Relaxed point defects in Al5Mo7N14 (Cmcm)

Each is one defect in a periodic cell, named by the atoms that it adds and removes. Nearby atoms may have rearranged, and its site needn't be the most stable one. Unless it was free, the lattice is the bulk crystal's, which may come from another functional.

O in place of one N atom (Al20Mo28N55O), relaxed in r2SCAN:
104
Lattice="0 -9.8473 0 9.9664 -2.4618 0 0 4.9236 10.1577" pbc="T T T"
Al 8.451 -9.858 0.012
Al 5.659 -9.847 0.008
Al 9.961 -7.387 0.004
Al 5.674 -4.9 0.002
Al 8.45 -4.922 0.008
Al 1.519 -2.457 0.015
Al 4.292 -2.453 0.01
Al 0.019 0.002 0.026
O 2.955 -7.978 0.986
N 9.963 -5.775 1.149
N 7.127 -10.583 1.227
N 5.597 -8.265 1.229
N 8.615 -8.251 1.219
N 0.042 -8.241 1.16
N 1.358 -5.78 1.205
N 4.365 -5.779 1.218
N 7.121 -5.661 1.227
N 5.61 -3.332 1.227
N 8.603 -3.322 1.225
N 2.842 -3.183 1.235
N 1.358 -0.86 1.217
N 4.352 -0.878 1.203
Mo 4.196 -9.064 2.536
Mo 7.116 -8.985 2.543
Mo 0.018 -6.61 2.54
Mo 5.733 -6.596 2.538
Mo 8.519 -6.594 2.541
Mo 2.858 -6.497 2.508
Mo 1.447 -4.133 2.541
Mo 4.227 -4.13 2.542
Mo 7.109 -4.058 2.543
Mo 5.743 -1.668 2.537
Mo 9.955 -4.151 2.551
Mo 8.515 -1.666 2.554
Mo 2.84 -1.571 2.559
Mo 1.436 0.736 2.64
N 5.597 -8.266 3.852
N 8.614 -8.248 3.859
N 2.836 -8.123 3.857
N 1.364 -5.788 3.865
N 4.35 -5.804 3.858
N 9.96 -5.783 3.938
N 7.117 -5.667 3.853
N 5.61 -3.338 3.856
N 8.59 -3.331 3.869
N 2.846 -3.2 3.857
N 1.326 -0.892 3.912
N 4.359 -0.869 3.865
N 7.116 -0.734 3.857
N 9.94 -0.84 3.979
Al 1.515 -7.387 5.074
Al 4.286 -7.393 5.064
Al 9.963 -7.394 5.078
Al 5.661 -4.93 5.075
Al 8.443 -4.934 5.079
Al 1.516 -2.475 5.077
Al 4.3 -2.459 5.069
Al 9.945 -2.468 5.088
Al 5.665 0.005 5.07
Al 8.452 -0.007 5.077
N -0.001 -6.538 6.24
N 9.953 -4.086 6.239
N 2.839 -6.649 6.311
N 5.61 -6.512 6.301
N 8.607 -6.534 6.301
N 7.123 -4.195 6.305
N 1.356 -4.071 6.297
N 4.358 -4.048 6.299
N 2.842 -1.726 6.297
N 5.615 -1.584 6.299
N 8.603 -1.61 6.308
N 7.127 0.735 6.305
N 1.356 0.858 6.303
N 4.353 0.879 6.303
Mo 8.523 -8.187 7.627
Mo 7.112 -5.795 7.622
Mo 1.444 -5.725 7.622
Mo 4.229 -5.716 7.616
Mo 9.965 -5.715 7.623
Mo 2.855 -3.325 7.611
Mo 5.746 -3.254 7.61
Mo 8.517 -3.27 7.626
Mo 7.115 -0.866 7.618
Mo 1.441 -0.8 7.61
Mo 4.228 -0.786 7.606
Mo 2.851 1.597 7.622
Mo -0.001 1.673 7.624
Mo 5.74 1.673 7.616
N 5.61 -6.511 8.931
N 8.613 -6.532 8.949
N 7.122 -4.193 8.937
N 1.367 -4.065 8.94
N 4.363 -4.044 8.918
N 2.839 -1.705 8.896
N 5.621 -1.574 8.924
N 8.606 -1.606 8.945
N 7.124 0.736 8.935
N 1.358 0.855 8.941
N 4.355 0.879 8.931
N 2.842 3.2 8.931
N 0 -1.623 9.013
N 0 3.307 9.016
Al 1.516 -2.449 10.137
Al 4.355 -2.424 10.113
